Relaxed structures from a DFT study of Cl on As's site in GaAs (F-43m)

They can include metastable forms and reference structures, such as a clean host or a free molecule. Learned potentials proposed many of the starting structures, and made any amorphous part.

A periodic cell (As127ClGa128, charge +2), relaxed in DD-r2SCAN (8.6% exact exchange):
256
Lattice="-11.3151 11.3151 11.3151 11.3151 -11.3151 11.3151 11.3151 11.3151 -11.3151" pbc="T T T"
Ga 11.307 11.308 -11.297
As 12.729 9.899 -9.895
As 9.898 12.73 -9.895
Ga 11.313 8.484 -8.482
Ga 8.484 11.314 -8.482
As 7.075 7.076 -7.075
As 12.729 7.072 -7.071
As 9.9 9.9 -7.071
As 7.071 12.73 -7.071
Ga 11.319 5.66 -5.656
Ga 8.489 8.49 -5.653
Ga 5.659 11.319 -5.656
Ga 5.677 5.677 -5.642
As 7.078 4.245 -4.241
As 12.729 4.244 -4.242
As 18.381 4.246 -4.24
As 4.245 7.079 -4.241
As 9.901 7.072 -4.243
As 7.072 9.902 -4.243
As 12.729 9.899 -4.248
As 4.243 12.73 -4.242
As 9.898 12.729 -4.248
As 4.245 18.382 -4.24
Ga 5.677 2.844 -2.809
Ga 11.319 2.83 -2.826
Ga 2.844 5.677 -2.809
Ga 8.493 5.664 -2.822
Ga 14.147 5.654 -2.832
Ga 5.663 8.494 -2.822
Ga 11.318 8.486 -2.834
Ga 2.83 11.319 -2.826
Ga 8.486 11.319 -2.834
Ga 5.654 14.148 -2.832
As 1.414 1.414 -1.389
As 7.075 1.411 -1.41
As 12.729 1.414 -1.414
As 18.383 1.418 -1.41
As 4.245 4.245 -1.407
As 9.902 4.243 -1.414
As 15.557 4.242 -1.414
As 1.411 7.076 -1.41
As 7.074 7.074 -1.412
As 12.726 7.068 -1.418
As 4.242 9.902 -1.414
As 9.897 9.898 -1.419
As 1.414 12.73 -1.414
As 7.067 12.727 -1.418
As 4.241 15.558 -1.414
As 1.417 18.383 -1.41
Ga 5.657 0.004 0.006
Ga 11.313 0.004 -0.001
Ga 16.969 -0.004 0.004
Ga 2.836 2.836 0.018
Ga 8.489 2.833 0.004
Ga 14.145 2.825 -0.001
Ga 19.801 2.825 0.006
Ga 0.003 5.658 0.006
Ga 5.663 5.664 0.008
Ga 11.318 5.652 0
Ga 2.832 8.49 0.004
Ga 8.487 8.488 0.002
Ga 14.159 8.467 -0.019
Ga 0.004 11.314 -0.001
Ga 5.651 11.319 0
Ga 2.824 14.145 -0.001
Ga 8.466 14.159 -0.019
Ga -0.004 16.969 0.004
Ga 2.825 19.801 0.006
As 7.071 -1.413 1.415
As 12.729 -1.409 1.413
As 18.386 -1.414 1.416
As 4.245 1.414 1.421
As 9.9 1.415 1.414
As 15.558 1.414 1.414
As 1.414 4.245 1.421
As 7.072 4.243 1.416
As 12.729 4.238 1.413
As -1.414 7.072 1.415
As 4.242 7.072 1.416
As 9.897 7.067 1.412
As 15.56 7.065 1.413
As 1.414 9.9 1.414
As 7.066 9.898 1.412
As 12.699 9.883 1.397
As -1.409 12.73 1.413
As 4.237 12.729 1.413
As 9.883 12.699 1.397
As 1.414 15.559 1.414
As 7.064 15.56 1.413
As -1.414 18.387 1.416
Ga 5.654 -2.825 2.825
Ga 11.307 -2.811 2.822
Ga 16.972 -2.823 2.833
Ga 2.828 0 2.833
Ga 8.484 0.004 2.828
Ga 14.143 0.003 2.829
Ga 0 2.829 2.833
Ga 5.659 2.83 2.833
Ga 11.315 2.826 2.829
Ga 16.974 2.825 2.828
Ga 14.151 5.64 2.822
Ga -2.826 5.654 2.825
Ga 2.83 5.66 2.833
Ga 8.486 5.652 2.833
Ga 11.32 8.448 2.835
Ga 0.004 8.485 2.828
Ga 5.651 8.486 2.833
Ga -2.812 11.308 2.822
Ga 2.825 11.315 2.829
Ga 8.447 11.321 2.835
Ga 0.003 14.144 2.829
Ga 5.639 14.151 2.822
Ga -2.823 16.973 2.833
Ga 2.824 16.975 2.828
As 7.068 -4.239 4.247
As 12.729 -4.218 4.244
As 4.243 -1.415 4.243
As 9.898 -1.409 4.244
As 15.56 -1.409 4.244
As 1.414 1.415 4.244
As 7.071 1.414 4.244
As 12.729 1.414 4.244
As -1.415 4.244 4.243
As 4.243 4.244 4.244
As 9.898 4.238 4.244
As 15.56 4.238 4.244
As 12.729 7.047 4.244
As -4.24 7.068 4.247
As 1.414 7.072 4.244
As 7.067 7.068 4.241
As -1.409 9.899 4.244
As 4.237 9.899 4.244
As 9.883 9.883 4.213
As -4.219 12.73 4.244
As 1.414 12.73 4.244
As 7.047 12.73 4.244
As -1.409 15.56 4.244
As 4.237 15.56 4.244
Ga 11.32 -5.619 5.652
Ga 2.83 -2.831 5.654
Ga 8.486 -2.823 5.654
Ga 14.151 -2.811 5.665
Ga 0 0 5.655
Ga 5.659 -0.001 5.654
Ga 11.315 0.003 5.658
Ga -2.831 2.83 5.654
Ga 2.828 2.829 5.655
Ga 8.484 2.825 5.659
Ga 14.143 2.826 5.658
Ga 11.307 5.64 5.665
Ga -0.002 5.66 5.654
Ga 5.654 5.654 5.662
Ga 16.972 5.652 5.654
Ga 14.137 8.448 5.652
Ga -2.823 8.486 5.654
Ga 2.824 8.485 5.659
Ga 8.466 8.467 5.673
Ga -5.619 11.321 5.652
Ga 0.003 11.315 5.658
Ga 5.639 11.308 5.665
Ga 2.825 14.144 5.658
Ga 8.447 14.138 5.652
Ga -2.812 14.151 5.665
Ga 5.651 16.973 5.654
Ga 11.148 11.149 5.824
As 12.699 -7.054 7.09
As 4.242 -4.243 7.071
As 9.897 -4.238 7.075
As 7.072 -1.414 7.071
As 12.729 -1.409 7.075
As 4.245 1.415 7.067
As 9.9 1.414 7.073
As -4.244 4.243 7.071
As 1.414 4.245 7.067
As 7.071 4.242 7.072
As 12.729 4.238 7.075
As -1.414 7.072 7.071
As 4.241 7.072 7.072
As 9.898 7.065 7.074
As -4.238 9.898 7.075
As 1.414 9.9 7.073
As 7.064 9.899 7.074
As -7.055 12.699 7.09
As -1.409 12.729 7.075
As 4.237 12.73 7.075
Ga 11.32 -8.492 8.526
Ga 8.487 -5.659 8.486
Ga 5.663 -2.835 8.479
Ga 11.318 -2.823 8.487
Ga 2.836 -0.007 8.469
Ga 8.489 -0.004 8.483
Ga -0.008 2.836 8.469
Ga 5.657 2.825 8.481
Ga 11.313 2.825 8.489
Ga -2.835 5.664 8.479
Ga 2.825 5.658 8.481
Ga 8.48 5.65 8.493
Ga 14.14 5.652 8.487
Ga -5.659 8.488 8.486
Ga -0.004 8.49 8.483
Ga 5.65 8.48 8.493
Ga 11.299 8.467 8.506
Ga -8.493 11.321 8.526
Ga -2.823 11.319 8.487
Ga 2.824 11.314 8.489
Ga 8.466 11.3 8.506
Ga 5.651 14.14 8.487
As 9.897 -7.069 9.906
As 7.074 -4.245 9.899
As 4.245 -1.416 9.894
As 9.901 -1.414 9.901
As 1.414 1.414 9.877
As 7.075 1.418 9.897
As -1.417 4.245 9.894
As 4.245 4.246 9.896
As 9.901 4.242 9.901
As -4.246 7.074 9.899
As 1.417 7.076 9.897
As 7.069 7.07 9.903
As -7.07 9.898 9.906
As -1.414 9.902 9.901
As 4.241 9.901 9.901
As 9.898 9.899 9.908
Ga 5.663 -5.665 11.309
Ga 8.493 -2.835 11.309
Ga 0.005 0.006 11.277
Ga 5.676 -0.015 11.296
Ga 2.822 2.823 11.277
Ga 8.492 2.825 11.315
Ga -5.665 5.664 11.309
Ga -0.016 5.677 11.296
Ga 5.656 5.656 11.317
Ga -2.835 8.494 11.309
Ga 2.825 8.492 11.315
Ga 8.48 8.48 11.323
As 7.072 -7.073 12.73
As 7.078 -1.416 12.728
As 4.26 1.445 12.712
As 7.077 4.246 12.727
As 1.444 4.261 12.712
As -7.074 7.072 12.73
As -1.417 7.079 12.728
As 4.245 7.077 12.727
Ga 2.995 -0.167 13.977
Ga -0.167 2.995 13.978
Ga 5.676 -2.848 14.129
Ga -2.849 5.677 14.129
Ga 5.696 2.823 14.15
Ga 2.822 5.696 14.15
As 4.26 4.261 15.528
As 4.26 -1.432 15.589
Cl 1.412 1.414 15.557
As -1.432 4.261 15.589
Ga 2.996 2.997 17.141
As 1.444 -1.432 18.405
As -1.432 1.445 18.405

A periodic cell (As127ClGa128), relaxed in DD-r2SCAN (8.6% exact exchange):
256
Lattice="-11.3151 11.3151 11.3151 11.3151 -11.3151 11.3151 11.3151 11.3151 -11.3151" pbc="T T T"
Ga 11.323 8.501 -8.495
As 7.124 7.108 -7.082
As 12.73 7.085 -7.075
As 9.916 9.92 -7.076
As 7.071 12.729 -7.071
Ga 11.326 5.67 -5.655
Ga 16.931 5.68 -5.66
Ga 8.516 8.514 -5.652
Ga 5.659 11.313 -5.658
Ga 8.479 14.147 -5.652
Ga 5.741 5.717 -5.647
As 7.108 4.252 -4.234
As 12.73 4.252 -4.234
As 18.301 4.281 -4.205
As 4.256 7.071 -4.249
As 9.916 7.085 -4.236
As 15.536 7.092 -4.238
As 7.077 9.904 -4.239
Ga 5.741 2.839 -2.769
Ga 11.326 2.831 -2.816
Ga 16.931 2.826 -2.806
Ga 8.51 5.667 -2.819
Ga 14.138 5.671 -2.815
Ga 5.66 8.489 -2.828
Ga 11.318 8.501 -2.816
Ga 8.483 11.321 -2.817
Ga 5.646 14.149 -2.834
As 7.124 1.404 -1.378
As 12.73 1.41 -1.401
As 18.364 1.414 -1.41
As 4.256 4.237 -1.415
As 9.916 4.25 -1.401
As 15.536 4.248 -1.394
As 7.073 7.069 -1.417
As 12.732 7.092 -1.394
As 4.221 9.896 -1.434
As 9.899 9.905 -1.398
As 7.049 12.73 -1.417
As 4.231 15.573 -1.427
Ga 11.323 -0.009 0.015
Ga 16.961 -0.005 0.006
Ga 2.832 2.818 -0.011
Ga 8.516 2.834 0.028
Ga 14.131 2.831 0.02
Ga 19.798 2.822 -0.01
Ga 5.66 5.658 0.003
Ga 11.318 5.67 0.016
Ga 2.823 8.473 -0.013
Ga 8.473 8.488 0.002
Ga 0.01 11.313 -0.012
Ga 5.616 11.318 -0.022
Ga 8.46 14.145 0
Ga 2.822 14.156 -0.011
Ga 5.646 16.976 -0.003
As 4.248 1.413 1.408
As 9.916 1.41 1.434
As 15.554 1.414 1.423
As 21.21 1.409 1.407
As 1.41 4.225 1.405
As 7.077 4.247 1.419
As 12.725 4.253 1.433
As -1.399 7.059 1.408
As 4.221 7.052 1.41
As 9.899 7.088 1.419
As 1.415 9.892 1.406
As 6.986 9.863 1.377
As -1.396 12.732 1.405
As 4.225 12.736 1.41
As 9.822 12.686 1.406
As 1.408 15.588 1.385
As 7.05 15.558 1.415
Ga 5.646 -2.823 2.824
Ga 2.83 0.003 2.823
Ga 8.479 -0.005 2.826
Ga 14.145 -0.007 2.832
Ga 19.794 -0.003 2.824
Ga 0.001 2.812 2.824
Ga 5.659 2.828 2.828
Ga 11.316 2.833 2.846
Ga 16.974 2.83 2.83
Ga -2.799 5.63 2.824
Ga 2.816 5.638 2.827
Ga 8.483 5.668 2.835
Ga 14.147 5.669 2.84
Ga 0.01 8.474 2.827
Ga 5.616 8.464 2.832
Ga -2.796 11.307 2.821
Ga 2.822 11.311 2.825
Ga 8.39 11.255 2.769
Ga 5.644 14.139 2.834
Ga 0.013 14.157 2.816
Ga -2.799 16.984 2.818
Ga 2.822 16.984 2.817
Ga 11.303 8.498 2.852
As 7.049 -4.24 4.243
As 4.239 -1.407 4.243
As 9.895 -1.422 4.238
As 15.563 -1.422 4.242
As 1.421 1.414 4.244
As 7.071 1.414 4.244
As 12.736 1.414 4.244
As -1.399 4.224 4.248
As 4.239 4.235 4.244
As 9.895 4.251 4.249
As 15.563 4.25 4.245
As 1.415 7.059 4.248
As 7.049 7.068 4.244
As 12.732 7.09 4.248
As -1.396 9.891 4.246
As 4.225 9.895 4.25
As 9.822 9.892 4.2
As -4.196 12.729 4.244
As 1.413 12.729 4.244
As 7.061 12.729 4.244
As -1.396 15.568 4.241
As 4.225 15.563 4.237
As -4.191 7.036 4.254
Ga 14.147 -2.84 5.648
Ga 11.316 -0.005 5.641
Ga 2.816 -2.809 5.66
Ga 8.483 -2.84 5.652
Ga 0.001 0.017 5.663
Ga 5.659 0 5.66
Ga 2.83 2.826 5.664
Ga 8.479 2.834 5.661
Ga 14.145 2.835 5.655
Ga 0.008 5.643 5.667
Ga 5.646 5.652 5.663
Ga 11.309 5.673 5.654
Ga -2.799 8.474 5.669
Ga 2.822 8.475 5.671
Ga 8.46 8.485 5.659
Ga -5.593 11.316 5.657
Ga 0.013 11.302 5.671
Ga 5.644 11.32 5.653
Ga 2.822 14.148 5.662
Ga -2.796 14.152 5.666
Ga 8.39 14.204 5.718
As 9.899 -4.259 7.068
As 1.41 -1.397 7.082
As 7.077 -1.418 7.069
As 12.726 -1.424 7.055
As -1.421 1.42 7.08
As 4.248 1.416 7.08
As 9.916 1.419 7.053
As 15.554 1.415 7.065
As 1.418 4.233 7.088
As 7.066 4.25 7.082
As -4.249 4.253 7.079
As 12.733 4.258 7.062
As -1.4 7.054 7.09
As 4.231 7.058 7.088
As 9.903 7.1 7.061
As -4.212 9.889 7.084
As 1.408 9.871 7.102
As 7.05 9.901 7.072
As -1.396 12.727 7.082
As 4.225 12.723 7.078
As 9.822 12.773 7.081
As -6.954 12.706 7.158
Ga 11.343 8.622 8.351
Ga 8.473 -5.659 8.485
Ga 14.156 -5.674 8.471
Ga 5.66 -2.829 8.484
Ga 11.318 -2.841 8.472
Ga 2.832 0.01 8.498
Ga 8.516 -0.006 8.459
Ga 14.131 -0.002 8.467
Ga -0.006 2.825 8.502
Ga 5.65 2.833 8.504
Ga 11.323 2.838 8.472
Ga 2.825 5.643 8.517
Ga -2.822 5.65 8.506
Ga 8.493 5.676 8.479
Ga 14.14 5.688 8.473
Ga 0.013 8.436 8.537
Ga -5.661 8.489 8.484
Ga 5.646 8.483 8.49
Ga -2.799 11.304 8.499
Ga 2.822 11.302 8.498
Ga 8.46 11.314 8.488
As 12.715 7.149 9.824
As 9.899 -7.076 9.885
As 12.732 -4.263 9.881
As 7.073 -4.24 9.904
As 4.256 -1.409 9.902
As 9.916 -1.421 9.888
As 1.417 1.419 9.919
As 7.124 1.424 9.865
As 12.731 1.418 9.888
As -1.412 4.232 9.929
As 4.222 4.223 9.942
As 9.915 4.26 9.883
As -4.247 7.072 9.901
As 7.068 7.072 9.901
As -7.093 9.92 9.86
As -1.4 9.883 9.919
As 4.231 9.885 9.915
As 9.903 9.912 9.873
As 1.4 6.995 9.978
Ga 5.66 -5.66 11.315
Ga 11.318 -5.673 11.303
Ga 2.841 -2.813 11.332
Ga 8.51 -2.838 11.306
Ga -0.011 0.022 11.327
Ga 5.741 -0.01 11.256
Ga 8.516 2.84 11.304
Ga 5.654 5.654 11.319
Ga 11.328 5.708 11.265
Ga -8.49 8.5 11.285
Ga -2.822 8.467 11.323
Ga 2.825 8.456 11.33
Ga 8.493 8.494 11.297
Ga -5.665 11.311 11.298
Ga 2.771 2.843 11.39
Ga 0.028 5.522 11.451
As 4.361 1.437 12.644
As 7.077 -7.076 12.726
As 4.256 -4.242 12.736
As 7.108 -1.424 12.721
As 7.103 4.254 12.719
As -1.412 7.044 12.741
As 4.222 7.031 12.75
As -7.084 7.085 12.715
As 9.915 7.09 12.713
As -9.897 9.911 12.715
As -4.249 9.894 12.72
As 1.418 9.885 12.74
As 7.066 9.891 12.723
As 1.418 -1.381 12.764
As 1.293 4 12.973
Ga 3.18 -0.187 13.958
Ga 5.741 -2.888 14.134
Ga 5.721 2.828 14.145
Ga 2.771 5.583 14.13
Ga -2.855 5.658 14.143
Ga -0.006 8.471 14.148
Ga 5.65 8.469 14.14
Ga -0.274 2.365 14.608
As 4.361 4.329 15.536
As 4.361 -1.5 15.582
Cl 2.391 1.416 15.557
As -1.493 4.252 15.602
As 1.417 7.054 15.554
Ga -0.274 0.462 16.511
Ga 5.65 -5.64 16.978
Ga 2.771 -2.755 16.987
Ga -0.012 5.646 16.951
Ga 3.18 3.015 17.159
As 1.293 -1.172 18.145
As 4.222 -4.202 18.368
As 1.418 4.209 18.354
Ga 2.771 -0.014 19.728
Ga -0.012 2.806 19.79
As 1.417 1.41 21.199
Ga -0.006 0.004 22.615

A periodic cell (As127ClGa128, charge +2), relaxed in r2SCAN:
256
Lattice="-11.3357 11.3357 11.3357 11.3357 -11.3357 11.3357 11.3357 11.3357 -11.3357" pbc="T T T"
Ga 11.328 11.328 -11.318
As 12.752 9.917 -9.912
As 9.916 12.753 -9.912
Ga 11.334 8.5 -8.497
Ga 8.499 11.334 -8.497
As 7.088 7.089 -7.087
As 12.752 7.085 -7.084
As 9.918 9.918 -7.084
As 7.084 12.753 -7.084
Ga 5.687 5.687 -5.652
Ga 11.339 5.67 -5.666
Ga 8.505 8.505 -5.663
Ga 5.669 11.34 -5.666
As 9.92 7.085 -4.251
As 7.085 9.92 -4.251
As 12.752 9.917 -4.256
As 9.916 12.753 -4.256
As 7.092 4.253 -4.248
As 12.752 4.252 -4.25
As 18.415 4.254 -4.248
As 4.253 7.092 -4.248
As 4.251 12.753 -4.25
As 4.253 18.415 -4.248
Ga 5.687 2.85 -2.814
Ga 11.339 2.836 -2.832
Ga 2.849 5.687 -2.814
Ga 8.509 5.674 -2.827
Ga 14.173 5.665 -2.837
Ga 5.674 8.509 -2.827
Ga 11.339 8.502 -2.839
Ga 2.835 11.34 -2.832
Ga 8.501 11.34 -2.839
Ga 5.664 14.174 -2.837
As 1.416 1.417 -1.391
As 7.088 1.414 -1.412
As 12.752 1.417 -1.417
As 18.416 1.42 -1.413
As 15.586 4.25 -1.417
As 4.253 4.253 -1.409
As 9.92 4.251 -1.416
As 1.413 7.089 -1.412
As 7.087 7.087 -1.414
As 12.749 7.081 -1.421
As 4.25 9.92 -1.416
As 9.915 9.916 -1.422
As 7.08 12.75 -1.421
As 1.416 12.753 -1.417
As 4.249 15.586 -1.417
As 1.419 18.417 -1.413
Ga 5.667 0.004 0.006
Ga 11.334 0.004 -0.002
Ga 17 -0.004 0.004
Ga 2.841 2.841 0.018
Ga 8.505 2.838 0.004
Ga 14.171 2.83 -0.001
Ga 19.837 2.83 0.006
Ga 0.003 5.668 0.006
Ga 5.674 5.674 0.008
Ga 11.339 5.662 0
Ga 2.838 8.505 0.004
Ga 8.502 8.503 0.002
Ga 14.185 8.482 -0.019
Ga 0.004 11.334 -0.002
Ga 5.661 11.34 0
Ga 2.829 14.171 -0.001
Ga 8.482 14.185 -0.019
Ga -0.005 17 0.004
Ga 2.83 19.837 0.006
As 7.084 -1.415 1.418
As 12.752 -1.411 1.415
As 18.42 -1.416 1.419
As 4.253 1.417 1.423
As 9.918 1.417 1.417
As 15.587 1.417 1.417
As 12.752 4.245 1.415
As 1.416 4.253 1.423
As 7.085 4.251 1.419
As -1.416 7.085 1.418
As 4.25 7.085 1.419
As 9.915 7.079 1.414
As 15.588 7.078 1.415
As 1.417 9.918 1.417
As 7.079 9.916 1.414
As 12.722 9.901 1.399
As 9.9 12.722 1.399
As -1.412 12.753 1.415
As 4.245 12.753 1.415
As 1.416 15.587 1.417
As 7.077 15.589 1.415
As -1.417 18.42 1.419
Ga 5.664 -2.83 2.83
Ga 11.328 -2.816 2.827
Ga 17.003 -2.828 2.838
Ga 2.833 0 2.838
Ga 8.499 0.004 2.833
Ga 14.169 0.003 2.834
Ga 0 2.834 2.838
Ga 5.669 2.836 2.839
Ga 11.335 2.831 2.834
Ga 17.005 2.83 2.833
Ga -2.831 5.665 2.83
Ga 2.835 5.67 2.839
Ga 8.501 5.662 2.838
Ga 14.176 5.65 2.827
Ga 0.004 8.5 2.833
Ga 5.661 8.502 2.838
Ga 11.341 8.463 2.84
Ga -2.817 11.328 2.827
Ga 2.83 11.336 2.834
Ga 8.462 11.342 2.84
Ga 0.003 14.17 2.834
Ga 5.65 14.177 2.827
Ga -2.829 17.004 2.838
Ga 2.829 17.006 2.833
As 7.08 7.081 4.248
As 9.9 9.901 4.221
As 7.08 -4.247 4.254
As 12.752 -4.226 4.251
As 4.251 -1.417 4.251
As 9.916 -1.411 4.251
As 15.588 -1.411 4.251
As 1.416 1.417 4.251
As 7.084 1.417 4.251
As 12.752 1.417 4.251
As 9.916 4.245 4.251
As 15.588 4.245 4.251
As -1.418 4.252 4.251
As 4.251 4.252 4.252
As -4.247 7.081 4.254
As 1.416 7.085 4.251
As 12.752 7.06 4.251
As -1.412 9.917 4.251
As 4.245 9.917 4.251
As -4.226 12.753 4.251
As 1.416 12.753 4.251
As 7.059 12.753 4.251
As -1.412 15.589 4.251
As 4.245 15.589 4.251
Ga 11.341 -5.629 5.662
Ga 2.835 -2.836 5.664
Ga 8.501 -2.828 5.665
Ga 14.176 -2.816 5.676
Ga 0 0 5.665
Ga 5.669 -0.001 5.664
Ga 11.335 0.003 5.668
Ga -2.836 2.836 5.664
Ga 2.833 2.834 5.665
Ga 8.499 2.83 5.67
Ga 14.169 2.831 5.668
Ga -0.002 5.67 5.664
Ga 5.664 5.665 5.672
Ga 11.328 5.65 5.676
Ga 17.003 5.662 5.665
Ga -2.829 8.502 5.665
Ga 2.829 8.5 5.67
Ga 8.482 8.482 5.684
Ga 14.163 8.463 5.662
Ga -5.629 11.342 5.662
Ga 0.003 11.336 5.668
Ga 5.65 11.328 5.676
Ga -2.817 14.177 5.676
Ga 2.83 14.17 5.668
Ga 8.462 14.164 5.662
Ga 5.661 17.004 5.665
Ga 11.168 11.169 5.835
As 12.722 -7.067 7.103
As 4.25 -4.251 7.084
As 9.915 -4.245 7.088
As 7.085 -1.416 7.084
As 12.752 -1.411 7.087
As 4.253 1.417 7.079
As 9.918 1.417 7.086
As 7.084 4.25 7.085
As 12.752 4.245 7.087
As -4.252 4.251 7.084
As 1.417 4.253 7.079
As -1.417 7.085 7.084
As 4.249 7.085 7.085
As 9.916 7.078 7.087
As -4.246 9.916 7.088
As 1.416 9.918 7.086
As 7.077 9.917 7.087
As -7.067 12.722 7.103
As -1.412 12.753 7.087
As 4.245 12.753 7.087
Ga 11.341 -8.508 8.541
Ga 8.502 -5.669 8.501
Ga 5.674 -2.84 8.495
Ga 11.339 -2.828 8.502
Ga 2.841 -0.007 8.485
Ga 8.505 -0.004 8.499
Ga -0.008 2.841 8.485
Ga 5.668 2.83 8.496
Ga 11.334 2.83 8.504
Ga -2.841 5.674 8.495
Ga 2.83 5.668 8.496
Ga 8.495 5.66 8.508
Ga 14.165 5.662 8.502
Ga -5.67 8.503 8.501
Ga -0.005 8.505 8.499
Ga 5.66 8.496 8.508
Ga 11.32 8.483 8.521
Ga -8.508 11.342 8.541
Ga -2.829 11.339 8.502
Ga 2.829 11.334 8.504
Ga 8.482 11.32 8.521
Ga 5.661 14.166 8.502
As 9.915 -7.082 9.925
As 7.087 -4.253 9.917
As 4.253 -1.419 9.912
As 9.92 -1.416 9.919
As 1.416 1.417 9.894
As 7.088 1.42 9.915
As 9.919 4.25 9.919
As -1.42 4.253 9.912
As 4.253 4.254 9.914
As -4.254 7.087 9.917
As 1.419 7.089 9.915
As 7.082 7.083 9.921
As -7.082 9.916 9.925
As -1.417 9.92 9.919
As 4.249 9.919 9.919
As 9.916 9.917 9.926
Ga 5.674 -5.675 11.33
Ga 8.509 -2.84 11.33
Ga 0.005 0.006 11.297
Ga 5.687 -0.016 11.317
Ga 2.827 2.828 11.297
Ga 8.507 2.83 11.336
Ga -5.676 5.674 11.33
Ga -0.016 5.687 11.317
Ga 5.666 5.667 11.337
Ga -2.841 8.509 11.33
Ga 2.83 8.508 11.336
Ga 8.495 8.496 11.344
As 4.268 1.447 12.735
As 1.447 4.269 12.735
As 7.085 -7.086 12.753
As 7.092 -1.419 12.751
As 7.09 4.254 12.75
As -7.087 7.085 12.753
As -1.42 7.092 12.751
As 4.253 7.09 12.75
Ga 3.001 -0.167 14.002
Ga -0.168 3.001 14.003
Ga 5.687 -2.853 14.154
Ga 5.706 2.828 14.176
Ga -2.854 5.687 14.154
Ga 2.827 5.707 14.176
As 4.268 -1.435 15.617
Cl 1.415 1.416 15.586
As -1.435 4.269 15.617
As 4.269 4.269 15.556
Ga 3.002 3.002 17.172
As 1.447 -1.435 18.439
As -1.435 1.447 18.439
